Relaxed structures from a DFT study of these cases:
- HfCl4 adsorbed on a full inhibitor layer of dichlorodimethylsilane (bound by SiMe2Cl2 + H* → SiC2H6Cl* + HCl; 2.8 per nm²) on amorphous SiO2 with 4.1 OH per nm²
- the reaction O-H* + HfCl4 → O-HfCl3* + HCl at a full inhibitor layer of dichlorodimethylsilane (bound by SiMe2Cl2 + H* → SiC2H6Cl* + HCl; 2.8 per nm²) on amorphous SiO2 with 4.1 OH per nm²
- the reaction O-[C2H6ClSi]* + HfCl4 → O-HfCl3* + [C2H6ClSi]Cl at a full inhibitor layer of dichlorodimethylsilane (bound by SiMe2Cl2 + H* → SiC2H6Cl* + HCl; 2.8 per nm²) on amorphous SiO2 with 4.1 OH per nm²
- HfCl4 adsorbed on a full inhibitor layer of dichlorodimethylsilane (bound by SiMe2Cl2 + H* → SiC2H6Cl* + HCl; 2.8 per nm²), less one molecule per cell, on amorphous SiO2 with 4.1 OH per nm²
- the reaction O-H* + HfCl4 → O-HfCl3* + HCl at a full inhibitor layer of dichlorodimethylsilane (bound by SiMe2Cl2 + H* → SiC2H6Cl* + HCl; 2.8 per nm²), less one molecule per cell, on amorphous SiO2 with 4.1 OH per nm²
- the reaction O-[C2H6ClSi]* + HfCl4 → O-HfCl3* + [C2H6ClSi]Cl at a full inhibitor layer of dichlorodimethylsilane (bound by SiMe2Cl2 + H* → SiC2H6Cl* + HCl; 2.8 per nm²), less one molecule per cell, on amorphous SiO2 with 4.1 OH per nm²

They can include metastable forms and reference structures, such as a clean host or a free molecule. Learned potentials proposed many of the starting structures, and made any amorphous part.

A slab (C8Cl7H31HfO60Si33), relaxed in r2SCAN+rVV10 with the first 34 atoms held:
140
Lattice="12.0481 0 0 -0.1842 12.0409 0 0 0 30" pbc="T T F"
H 6.495 8.504 6
H 1.397 2.37 6.221
H 5.891 4.253 6.189
H 11.44 11.547 6.235
O 0.269 11.591 6.618
O 0.771 2.226 6.933
O 8.161 3.645 7.092
H 10.633 4.226 7.212
Si 6.606 3.958 7.436
Si 6.571 8.685 7.449
Si 0.771 0.764 7.654
O 7.192 10.182 7.744
H 2.94 4.14 7.884
Si 9.444 3.98 8.027
O 5.941 2.668 8.148
O 7.549 7.546 8.092
O 5.076 8.57 8.086
O 2.237 0.405 8.21
O 6.488 5.182 8.481
O 9.145 0.083 8.704
O 11.695 0.874 8.784
O 9.067 5.368 8.81
O 3.884 10.753 8.875
O 9.703 2.679 8.951
Si 7.654 6.183 8.968
Si 7.948 10.878 9.001
Si 3.326 0.06 9.346
Si 10.2 1.178 9.301
Si 4.285 9.267 9.312
O 8.806 9.659 9.647
O 2.968 8.441 9.835
O 6.863 11.426 10.101
O 5.329 9.28 10.562
O 2.308 11.819 10.685
Si 3.021 4.305 9.33
O 3.034 5.897 9.481
O 4.479 1.162 9.667
Si 5.369 2.516 9.67
O 4.384 3.743 9.993
O 1.8 3.613 10.143
O 7.29 6.483 10.502
Si 2.842 7.031 10.585
O 6.545 2.653 10.806
O 10.314 1.054 10.902
Si 9.204 9.481 11.211
O 1.383 6.789 11.261
O 11.737 3.208 11.522
O 10.674 10.051 11.459
O 4.111 7.063 11.606
Si 1.301 3.31 11.654
O 9.029 7.965 11.72
Si 7.103 11.459 11.727
Si 10.49 2.283 11.937
O 9.077 3.133 11.861
Si 7.678 7.093 11.937
Si 4.971 8.417 11.935
O 7.921 0.853 12.038
Si 7.601 2.42 12.016
Si 1.995 0.316 12.118
O 8.184 10.347 12.105
O 2.011 1.949 12.204
O 0.281 11.911 12.27
O 6.417 7.959 12.511
O 1.632 4.579 12.635
H 5.506 5.134 12.743
Si 1.081 6.114 12.711
Si 11.453 10.65 12.736
O 5.925 11.263 12.828
O 8.009 5.892 12.943
O 3.988 9.296 12.866
O 0.373 9.426 13.153
O 2.689 11.605 13.24
O 11.593 6.123 13.256
O 10.785 1.789 13.436
O 7.12 2.78 13.527
H 3.91 5.245 13.477
H 9.364 3.791 13.644
C 4.921 4.864 13.619
H 4.862 3.776 13.675
O 1.845 7.141 13.727
O 10.463 11.23 13.9
Si 3.313 10.291 13.957
Si 1.095 8.499 14.265
Si 10.327 0.677 14.525
O 9.292 4.19 14.52
Si 8.481 5.593 14.464
Si 5.892 11.345 14.475
O 8.754 0.963 14.74
Si 11.184 6.528 14.806
O 6.177 0.843 14.949
Si 7.424 1.871 14.871
O 9.579 6.711 14.921
O 2.242 9.46 14.867
O 4.454 10.808 14.952
Si 5.529 5.512 15.237
O 11.923 7.943 15.178
O 7.015 10.457 15.226
O 7.166 5.58 15.398
Cl 4.916 7.481 15.471
O 11.788 5.443 15.829
O 11.101 0.872 15.923
H 11.306 9.993 15.953
Cl 1.985 0.614 16.217
O 7.429 2.744 16.227
H 3.585 4.561 16.253
C 4.639 4.554 16.549
H 9.142 8.713 16.527
H 4.935 3.501 16.566
H 2.445 6.662 16.638
H 7.68 7.757 16.764
Si 7.183 10.15 16.84
Si 0.101 0.12 16.947
C 11.707 10.341 16.899
C 8.211 8.652 17.091
H 0.59 9.812 17.102
H 1.592 3.451 17.275
Si 0.347 5.566 17.354
H 4.898 9.426 17.435
C 1.748 6.77 17.472
H 1.389 7.799 17.484
H 4.71 4.973 17.55
H 5.088 11.172 17.637
H 11.943 3.233 17.703
H 10.989 10.066 17.677
Cl 8.286 11.749 17.658
C 5.584 10.208 17.762
C 0.771 3.859 17.87
Hf 7.475 3.037 18.124
H 8.459 8.531 18.148
H 2.305 6.598 18.396
Cl 10.856 6.279 18.544
C 0.055 0.594 18.728
Cl 7.2 5.271 18.677
H 5.79 10.072 18.827
H 1.046 3.809 18.924
H 0.289 1.624 18.971
Cl 5.745 1.879 19.143
Cl 9.52 2.623 19.116
H 11.135 0.335 19.158
H 0.624 11.996 19.201

A slab (C8Cl4H32O60Si33), relaxed in r2SCAN+rVV10 with the first 34 atoms held:
137
Lattice="12.0481 0 0 -0.1842 12.0409 0 0 0 27.5" pbc="T T F"
H 6.495 8.504 6
H 1.397 2.37 6.221
H 5.891 4.253 6.189
H 11.44 11.547 6.235
O 0.269 11.591 6.618
O 0.771 2.226 6.933
O 8.161 3.645 7.092
H 10.633 4.226 7.212
Si 6.606 3.958 7.436
Si 6.571 8.685 7.449
Si 0.771 0.764 7.654
O 7.192 10.182 7.743
H 2.94 4.14 7.884
Si 9.444 3.98 8.027
O 5.941 2.668 8.148
O 7.549 7.546 8.092
O 5.076 8.57 8.086
O 2.237 0.405 8.21
O 6.488 5.182 8.481
O 9.145 0.083 8.704
O 11.695 0.874 8.784
O 9.067 5.368 8.81
O 3.884 10.753 8.875
O 9.703 2.679 8.951
Si 7.654 6.183 8.968
Si 7.948 10.878 9
Si 3.326 0.06 9.347
Si 10.2 1.178 9.301
Si 4.285 9.267 9.312
O 8.806 9.659 9.647
O 2.968 8.441 9.835
O 6.863 11.426 10.101
O 5.329 9.28 10.562
O 2.308 11.819 10.685
Si 3.002 4.31 9.33
O 3.026 5.902 9.482
O 4.475 1.162 9.665
Si 5.355 2.522 9.662
O 4.361 3.74 9.989
O 1.778 3.634 10.152
O 7.295 6.479 10.508
Si 2.854 7.033 10.592
O 6.524 2.68 10.79
O 10.329 1.085 10.902
Si 9.213 9.475 11.207
O 1.408 6.807 11.295
O 10.704 10.005 11.427
O 11.725 3.255 11.56
O 4.123 7.055 11.616
Si 1.288 3.329 11.668
O 9.016 7.967 11.734
Si 7.123 11.475 11.722
O 9.054 3.17 11.771
Si 10.454 2.338 11.933
Si 7.67 7.085 11.948
Si 4.975 8.419 11.936
O 7.906 0.885 12.006
Si 7.606 2.462 11.974
Si 1.995 0.327 12.113
O 8.227 10.382 12.099
O 1.993 1.958 12.202
O 0.289 11.896 12.265
O 6.417 7.967 12.521
O 1.655 4.586 12.659
Si 1.122 6.126 12.742
Si 11.483 10.612 12.698
O 5.961 11.248 12.839
O 3.991 9.303 12.866
O 7.976 5.892 12.978
O 0.431 9.403 13.104
O 2.703 11.635 13.242
O 11.635 6.173 13.281
O 10.746 1.767 13.407
H 5.174 4.938 13.427
O 7.116 2.798 13.489
O 1.884 7.142 13.776
Si 3.323 10.313 13.947
O 10.479 11.163 13.864
Si 1.133 8.52 14.262
Si 10.296 0.614 14.441
C 4.785 4.693 14.418
H 3.729 4.969 14.427
Si 8.505 5.682 14.491
Si 5.9 11.349 14.479
O 8.71 0.858 14.647
H 4.859 3.613 14.557
O 9.303 4.276 14.601
Si 7.427 1.841 14.775
Si 11.197 6.621 14.806
O 9.601 6.845 14.839
O 6.158 0.855 14.938
O 2.258 9.495 14.871
O 4.461 10.815 14.953
O -0.094 8.023 15.2
O 7.007 10.482 15.281
H 9.164 3.821 15.442
O 7.275 5.776 15.524
Cl 4.918 7.578 15.626
Si 5.661 5.637 15.741
O 11.044 0.826 15.848
O 11.71 5.529 15.869
O 7.56 2.788 16.097
H 2.448 4.167 16.219
Cl 1.911 0.432 16.34
H 1.086 3.09 16.458
H 11.435 9.893 16.454
H 9.155 8.854 16.601
H 7.647 2.273 16.909
C 1.657 3.894 16.923
H 2.235 7.149 16.934
H 7.726 7.871 16.888
Si 7.163 10.242 16.901
Si 12.008 0.232 17.029
Si 0.57 5.351 17.215
C 8.242 8.783 17.193
C 11.553 10.48 17.363
C 5.339 5.054 17.464
H 4.887 9.487 17.512
H 5.601 4 17.563
H 4.286 5.176 17.723
C 1.49 6.882 17.689
H 5.051 11.238 17.665
Cl 8.18 11.916 17.7
H 2.125 3.503 17.827
H 0.813 7.727 17.819
C 5.561 10.285 17.822
H 0.366 10.087 17.908
H 10.662 10.344 17.978
H 5.935 5.628 18.177
H 8.512 8.698 18.247
H 11.936 2.305 18.395
C 11.811 1.238 18.562
H 2.014 6.717 18.634
Cl 11.267 4.956 18.742
H 5.767 10.184 18.89
H 10.814 1.077 18.979
H 0.495 0.92 19.309

A slab (C8Cl8H32HfO60Si33), relaxed in r2SCAN+rVV10 with the first 34 atoms held:
142
Lattice="12.0481 0 0 -0.1842 12.0409 0 0 0 30" pbc="T T F"
H 6.495 8.504 6
H 1.397 2.37 6.221
H 5.891 4.253 6.189
H 11.44 11.547 6.235
O 0.269 11.591 6.618
O 0.771 2.226 6.933
O 8.161 3.645 7.092
H 10.633 4.226 7.212
Si 6.606 3.958 7.436
Si 6.571 8.685 7.449
Si 0.771 0.764 7.654
O 7.192 10.182 7.744
H 2.94 4.14 7.884
Si 9.444 3.98 8.027
O 5.941 2.668 8.148
O 7.549 7.546 8.092
O 5.076 8.57 8.086
O 2.237 0.405 8.21
O 6.488 5.182 8.481
O 9.145 0.083 8.704
O 11.695 0.874 8.784
O 9.067 5.368 8.81
O 3.884 10.753 8.875
O 9.703 2.679 8.951
Si 7.654 6.183 8.968
Si 7.948 10.878 9.001
Si 3.326 0.06 9.346
Si 10.2 1.178 9.301
Si 4.285 9.267 9.312
O 8.806 9.659 9.647
O 2.968 8.441 9.835
O 6.863 11.426 10.101
O 5.329 9.28 10.562
O 2.308 11.819 10.685
Si 2.998 4.32 9.331
O 2.958 5.909 9.513
O 4.464 1.174 9.665
Si 5.346 2.531 9.652
O 4.371 3.766 9.979
O 1.794 3.609 10.145
O 7.308 6.48 10.509
Si 2.822 7.044 10.627
O 6.542 2.677 10.744
O 10.362 1.116 10.904
Si 9.231 9.499 11.206
O 1.401 6.805 11.401
O 10.713 10.048 11.466
O 11.755 3.321 11.555
O 4.126 7.053 11.612
O 9.064 3.203 11.723
Si 1.325 3.336 11.672
O 9.042 7.985 11.716
Si 7.133 11.492 11.719
Si 10.478 2.401 11.899
Si 7.619 2.487 11.929
Si 7.701 7.098 11.938
Si 4.993 8.407 11.932
O 7.915 0.906 12.013
Si 2.037 0.317 12.13
O 8.237 10.398 12.094
O 2.001 1.946 12.184
O 0.357 11.846 12.375
O 6.438 7.962 12.513
O 1.761 4.573 12.665
Si 11.439 10.639 12.782
O 5.972 11.244 12.829
Si 1.218 6.1 12.875
O 4.026 9.276 12.89
O 8.054 5.923 12.969
O 2.826 11.643 13.207
O 0.252 9.367 13.305
O 10.767 1.865 13.383
O 7.089 2.882 13.408
H 5.013 4.897 13.697
O 11.839 5.973 13.672
O 1.973 7.219 13.804
Si 3.399 10.324 13.95
O 10.401 11.294 13.864
Si 10.275 0.761 14.439
Si 1.16 8.534 14.353
Si 8.569 5.785 14.491
Si 5.95 11.384 14.47
O 8.712 1.079 14.701
Si 7.349 1.964 14.728
O 9.324 4.361 14.683
C 4.8 4.638 14.737
O 6.135 0.908 14.845
O 9.692 6.942 14.801
H 4.957 3.57 14.871
H 3.741 4.847 14.914
O 2.272 9.582 14.87
O 4.546 10.781 14.977
Si 11.254 6.603 15.08
O 7.145 10.625 15.243
Cl 1.933 1.534 15.388
O 0.095 7.939 15.428
H 9.103 3.915 15.512
O 7.341 5.975 15.507
Cl 4.862 7.553 15.713
O 11.057 0.951 15.832
Si 5.783 5.686 15.901
O 7.274 2.986 15.984
H 10.107 10.395 16.092
H 9.396 8.787 16.208
O 11.338 5.716 16.449
H 2.002 6.235 16.621
Si 0.405 0.989 16.672
C 9.436 9.771 16.678
H 0.551 10.572 16.651
H 7.338 2.555 16.844
Si 7.74 10.462 16.765
H 2.807 9.286 17.325
H 0.258 3.275 17.441
C 0.583 11.372 17.391
H 3.356 5.709 17.625
C 2.301 5.975 17.637
H 6.47 8.526 17.605
Cl 8.07 0.299 17.705
C 5.761 5.174 17.689
H 9.845 9.661 17.683
H 5.601 10.052 17.832
H 1.577 11.379 17.839
C 0.391 2.316 17.946
H 5.052 4.364 17.871
C 6.58 9.572 17.883
H 6.755 4.813 17.956
H 1.741 5.103 17.974
Cl 9.323 3.673 18.068
H -0.145 11.14 18.172
Hf 10.62 5.611 18.254
C 3.015 8.943 18.339
H 5.524 6.001 18.361
H 4.08 8.715 18.409
H 1.352 2.341 18.464
H 11.648 2.193 18.684
Cl 8.86 7.053 18.736
Cl 0.037 7.944 18.744
Si 2.1 7.414 18.764
H 6.945 9.635 18.91
H 2.786 9.735 19.053
Cl 11.836 4.878 20.116
Cl 2.58 6.91 20.686

A slab (C6Cl6H26HfO60Si32), relaxed in r2SCAN+rVV10 with the first 34 atoms held:
131
Lattice="12.0481 0 0 -0.1842 12.0409 0 0 0 30" pbc="T T F"
H 6.495 8.504 6
H 1.397 2.37 6.221
H 5.891 4.253 6.189
H 11.44 11.547 6.235
O 0.269 11.591 6.618
O 0.771 2.226 6.933
O 8.161 3.645 7.092
H 10.633 4.226 7.212
Si 6.606 3.958 7.436
Si 6.571 8.685 7.449
Si 0.771 0.764 7.654
O 7.192 10.182 7.744
H 2.94 4.14 7.884
Si 9.444 3.98 8.027
O 5.941 2.668 8.148
O 7.549 7.546 8.092
O 5.076 8.57 8.086
O 2.237 0.405 8.21
O 6.488 5.182 8.481
O 9.145 0.083 8.704
O 11.695 0.874 8.784
O 9.067 5.368 8.81
O 3.884 10.753 8.875
O 9.703 2.679 8.951
Si 7.654 6.183 8.968
Si 7.948 10.878 9.001
Si 3.326 0.06 9.346
Si 10.2 1.178 9.301
Si 4.285 9.267 9.312
O 8.806 9.659 9.647
O 2.968 8.441 9.835
O 6.863 11.426 10.101
O 5.329 9.28 10.562
O 2.308 11.819 10.685
Si 2.997 4.312 9.33
O 3.01 5.904 9.488
O 4.474 1.164 9.667
Si 5.351 2.527 9.659
O 4.358 3.745 9.986
O 1.775 3.629 10.148
O 7.304 6.479 10.511
Si 2.846 7.035 10.6
O 6.529 2.692 10.774
O 10.342 1.095 10.903
Si 9.221 9.483 11.204
O 1.404 6.802 11.317
O 10.715 10.016 11.415
O 11.739 3.267 11.582
O 4.123 7.056 11.616
Si 1.305 3.33 11.673
O 9.024 7.976 11.733
Si 7.128 11.482 11.722
O 9.062 3.184 11.76
Si 10.461 2.352 11.931
Si 7.678 7.093 11.949
Si 4.979 8.417 11.933
O 7.905 0.897 11.99
Si 7.612 2.475 11.954
Si 2.013 0.329 12.12
O 8.241 10.396 12.095
O 2.009 1.957 12.196
O 0.311 11.891 12.295
O 6.423 7.974 12.518
O 1.703 4.582 12.657
Si 11.479 10.616 12.7
Si 1.164 6.115 12.775
O 5.975 11.247 12.847
O 3.998 9.313 12.853
O 7.992 5.913 12.991
O 0.398 9.393 13.131
O 2.735 11.656 13.253
O 10.727 1.783 13.411
O 11.698 6.101 13.39
O 7.113 2.822 13.463
H 5.009 4.803 13.613
O 1.919 7.166 13.77
O 10.451 11.18 13.838
Si 3.355 10.323 13.942
Si 1.156 8.527 14.269
Si 10.253 0.623 14.423
Si 8.49 5.749 14.522
Si 5.917 11.356 14.49
O 8.668 0.867 14.627
Si 7.389 1.857 14.748
O 9.273 4.349 14.731
C 4.77 4.569 14.653
H 4.974 3.513 14.828
H 3.697 4.727 14.79
O 9.622 6.899 14.825
O 6.124 0.874 14.912
Si 11.214 6.638 14.862
O 2.27 9.526 14.854
O 4.492 10.79 14.968
O -0.037 8.017 15.245
O 7.059 10.528 15.274
H 8.905 3.822 15.46
O 7.248 5.92 15.528
Cl 4.752 7.534 15.589
Si 5.654 5.68 15.835
O 10.931 0.782 15.866
Cl 1.603 1.94 16.021
O 7.523 2.833 16.05
O 11.619 5.621 16.072
H 9.955 10.137 16.114
H 0.434 10.469 16.221
H 9.225 8.567 16.422
C 9.281 9.598 16.778
Si 7.59 10.307 16.808
Si 0.148 0.748 16.894
H 7.619 2.336 16.873
C 0.618 11.075 17.105
H 1.692 11.065 17.297
C 5.461 5.199 17.607
H 6.447 8.305 17.627
Cl 7.909 0.139 17.781
H 5.905 4.216 17.778
H 9.705 9.592 17.783
H 5.398 9.713 17.782
H 4.404 5.147 17.875
C 6.426 9.364 17.883
H 0.114 10.588 17.943
Hf 11.615 5.526 17.966
H 5.948 5.915 18.271
H 11.116 2.383 18.412
C 11.631 1.429 18.511
Cl 9.555 4.612 18.557
Cl 1.447 4.424 18.751
Cl 11.689 7.674 18.809
H 10.915 0.72 18.938
H 6.735 9.48 18.924
H 0.409 1.55 19.212

A slab (C6Cl7H27HfO60Si32), relaxed in r2SCAN+rVV10 with the first 34 atoms held:
133
Lattice="12.0481 0 0 -0.1842 12.0409 0 0 0 27.5" pbc="T T F"
H 6.495 8.504 6
H 1.397 2.37 6.221
H 5.891 4.253 6.189
H 11.44 11.547 6.235
O 0.269 11.591 6.618
O 0.771 2.226 6.933
O 8.161 3.645 7.092
H 10.633 4.226 7.212
Si 6.606 3.958 7.436
Si 6.571 8.685 7.449
Si 0.771 0.764 7.654
O 7.192 10.182 7.743
H 2.94 4.14 7.884
Si 9.444 3.98 8.027
O 5.941 2.668 8.148
O 7.549 7.546 8.092
O 5.076 8.57 8.086
O 2.237 0.405 8.21
O 6.488 5.182 8.481
O 9.145 0.083 8.704
O 11.695 0.874 8.784
O 9.067 5.368 8.81
O 3.884 10.753 8.875
O 9.703 2.679 8.951
Si 7.654 6.183 8.968
Si 7.948 10.878 9
Si 3.326 0.06 9.347
Si 10.2 1.178 9.301
Si 4.285 9.267 9.312
O 8.806 9.659 9.647
O 2.968 8.441 9.835
O 6.863 11.426 10.101
O 5.329 9.28 10.562
O 2.308 11.819 10.685
Si 3.003 4.31 9.326
O 3.037 5.904 9.468
O 4.475 1.16 9.662
Si 5.352 2.52 9.655
O 4.357 3.735 9.991
O 1.77 3.641 10.139
O 7.304 6.474 10.51
Si 2.86 7.028 10.583
O 6.542 2.672 10.75
O 10.353 1.105 10.908
Si 9.2 9.483 11.215
O 1.412 6.792 11.281
O 10.681 10.031 11.474
O 11.74 3.282 11.587
O 4.13 7.048 11.606
Si 1.309 3.332 11.664
O 9.017 7.97 11.739
Si 7.115 11.496 11.722
O 9.057 3.186 11.757
Si 10.46 2.368 11.928
Si 4.982 8.41 11.931
O 7.923 0.9 12.003
Si 7.604 2.477 11.952
Si 7.675 7.081 11.951
Si 1.998 0.314 12.12
O 8.2 10.382 12.1
O 1.996 1.945 12.165
O 0.3 11.869 12.323
O 6.423 7.962 12.517
O 1.72 4.584 12.644
Si 1.175 6.119 12.741
Si 11.43 10.635 12.767
O 5.941 11.296 12.827
O 4.007 9.293 12.865
O 7.982 5.889 12.984
O 2.723 11.622 13.236
O 11.699 6.099 13.323
O 0.276 9.392 13.278
O 10.731 1.828 13.431
O 7.052 2.867 13.424
H 4.916 4.854 13.67
O 1.914 7.185 13.734
Si 3.349 10.305 13.945
O 10.394 11.259 13.877
Si 1.134 8.504 14.326
Si 10.171 0.697 14.423
Si 8.523 5.643 14.483
Si 5.882 11.431 14.468
O 9.239 4.178 14.587
O 8.616 1.014 14.658
C 4.682 4.644 14.716
Si 7.301 1.978 14.779
Si 11.25 6.532 14.839
O 6.062 0.947 14.881
H 4.799 3.574 14.894
H 3.631 4.896 14.876
O 9.652 6.768 14.85
O 2.271 9.506 14.866
O 4.48 10.815 14.954
H 10.083 4.133 15.055
Cl 1.509 1.788 15.336
O 0.014 7.859 15.317
O 7.049 10.629 15.255
O 7.305 5.722 15.522
Cl 5.033 7.621 15.592
O 11.618 5.335 15.875
Si 5.7 5.668 15.866
O 10.804 0.847 15.966
O 7.252 2.848 16.132
H 7.96 3.489 16.258
H 9.315 9.06 16.503
H 10.069 0.674 16.604
H 7.93 7.978 16.699
Si 7.258 10.328 16.858
Cl -0.028 10.32 17.035
C 8.392 8.897 17.062
Hf 0.69 0.534 17.163
H 1.341 3.584 17.459
Si 11.581 5.265 17.529
H 5.016 9.515 17.505
C 5.508 5.268 17.655
H 5.165 11.26 17.72
Cl 8.264 11.981 17.722
H 5.833 4.245 17.85
C 5.69 10.309 17.825
Cl 9.848 4.19 17.942
H 10.5 7.448 17.901
H 4.464 5.361 17.959
C 1.059 4.413 18.108
H 1.872 5.143 18.075
H 0.197 7.55 18.14
H 8.642 8.777 18.118
Cl 2.765 0.364 18.215
H 6.102 5.948 18.269
C 11.367 6.923 18.302
H 5.923 10.172 18.884
Cl 11.542 1.395 18.957
H 0.971 4.048 19.13
H 11.221 6.806 19.378

A slab (C6Cl7H27HfO60Si32), relaxed in r2SCAN+rVV10 with the first 34 atoms held:
133
Lattice="12.0481 0 0 -0.1842 12.0409 0 0 0 27.5" pbc="T T F"
H 6.495 8.504 6
H 1.397 2.37 6.221
H 5.891 4.253 6.189
H 11.44 11.547 6.235
O 0.269 11.591 6.618
O 0.771 2.226 6.933
O 8.161 3.645 7.092
H 10.633 4.226 7.212
Si 6.606 3.958 7.436
Si 6.571 8.685 7.449
Si 0.771 0.764 7.654
O 7.192 10.182 7.743
H 2.94 4.14 7.884
Si 9.444 3.98 8.027
O 5.941 2.668 8.148
O 7.549 7.546 8.092
O 5.076 8.57 8.086
O 2.237 0.405 8.21
O 6.488 5.182 8.481
O 9.145 0.083 8.704
O 11.695 0.874 8.784
O 9.067 5.368 8.81
O 3.884 10.753 8.875
O 9.703 2.679 8.951
Si 7.654 6.183 8.968
Si 7.948 10.878 9
Si 3.326 0.06 9.347
Si 10.2 1.178 9.301
Si 4.285 9.267 9.312
O 8.806 9.659 9.647
O 2.968 8.441 9.835
O 6.863 11.426 10.101
O 5.329 9.28 10.562
O 2.308 11.819 10.685
Si 2.999 4.312 9.329
O 3.032 5.906 9.47
O 4.476 1.161 9.664
Si 5.352 2.522 9.657
O 4.353 3.736 9.99
O 1.769 3.657 10.158
O 7.316 6.47 10.514
Si 2.863 7.03 10.586
O 6.539 2.686 10.757
O 10.343 1.097 10.909
Si 9.205 9.486 11.212
O 1.418 6.807 11.291
O 10.686 10.046 11.444
O 11.74 3.26 11.6
O 4.137 7.044 11.604
Si 1.306 3.339 11.68
O 9.027 7.974 11.743
Si 7.113 11.489 11.722
O 9.061 3.179 11.774
Si 10.459 2.349 11.941
Si 4.988 8.406 11.933
O 7.911 0.898 11.992
Si 7.603 2.475 11.956
Si 7.689 7.077 11.955
Si 2.008 0.33 12.114
O 8.208 10.385 12.101
O 2.021 1.963 12.184
O 0.296 11.919 12.288
O 6.431 7.953 12.515
O 1.673 4.599 12.67
Si 1.14 6.141 12.745
Si 11.459 10.656 12.719
O 5.947 11.277 12.833
O 4.01 9.272 12.881
O 8.008 5.884 12.988
O 0.37 9.434 13.158
O 2.746 11.608 13.193
O 11.647 6.171 13.285
O 10.724 1.809 13.448
O 7.066 2.853 13.438
H 4.978 4.822 13.583
O 1.875 7.184 13.77
Si 3.344 10.305 13.94
O 10.433 11.231 13.864
Si 1.12 8.551 14.286
Si 10.171 0.653 14.42
Si 8.521 5.639 14.5
Si 5.881 11.404 14.476
O 8.605 0.948 14.621
C 4.686 4.616 14.615
O 9.253 4.184 14.677
H 3.632 4.886 14.715
Si 7.311 1.936 14.776
H 4.778 3.544 14.796
Si 11.235 6.62 14.814
O 6.063 0.921 14.89
O 9.631 6.768 14.88
O 2.252 9.529 14.871
H 10.155 4.179 15.021
O 4.468 10.81 14.956
O -0.087 8.014 15.231
O 7.025 10.58 15.27
Cl 1.546 1.127 15.35
O 7.274 5.685 15.508
Cl 4.985 7.575 15.573
O 11.758 5.471 15.831
Si 5.661 5.623 15.817
O 10.737 0.792 15.987
O 7.304 2.802 16.132
H 7.973 3.494 16.176
H 9.226 8.955 16.47
H 9.962 0.682 16.59
H 2.33 4.02 16.833
H 7.835 7.912 16.776
H 2.251 7.064 16.9
Si 7.208 10.27 16.879
H 0.829 3.128 16.974
C 8.333 8.833 17.085
Hf 0.509 0.416 17.345
Si 0.426 5.474 17.33
C 1.416 3.926 17.425
Cl 11.706 10.244 17.415
H 4.96 9.447 17.503
C 5.419 5.182 17.59
C 1.472 6.957 17.661
H 0.907 7.885 17.711
H 5.092 11.195 17.707
Cl 8.183 11.938 17.737
H 5.719 4.147 17.769
C 5.623 10.249 17.823
H 4.37 5.292 17.872
H 8.647 8.73 18.125
H 6.011 5.834 18.235
H 1.679 3.649 18.445
Cl 2.474 0.31 18.593
H 1.97 6.812 18.624
Cl 10.903 5.431 18.664
Cl 11.256 1.636 18.859
H 5.847 10.121 18.884
